Relaxed structures: Ni5Ga3 with Cu on 5 of 15 Ni sites and Zn on 4 of 9 Ga sites

The cell and atoms relaxed within their starting symmetry. The learned potential PET-MAD chose the sites of any additives.

The crystal (Cu5Ga5Ni10Zn4), relaxed in r2SCAN:
{"group": "C2/m", "cell": {"a": 10.526, "b": 6.739, "c": 8.286, "beta": 107.99}, "sites": [["Cu", "2b", 0, 0.5, 0], ["Cu", "4f", 0.25, 0.25, 0.5], ["Cu", "4i", 0.1668, 0, 0.6654], ["Ga", "2a", 0, 0, 0], ["Ga", "4i", 0.0818, 0.5, 0.3188], ["Ga", "4i", 0.2422, 0.5, 0.0098], ["Ni", "4h", 0, 0.2675, 0.5], ["Ni", "8j", 0.0857, 0.2467, 0.8364], ["Ni", "8j", 0.1651, 0.2377, 0.1666], ["Zn", "4i", 0.0747, 0, 0.3432], ["Zn", "4i", 0.1686, 0.5, 0.6699]]}
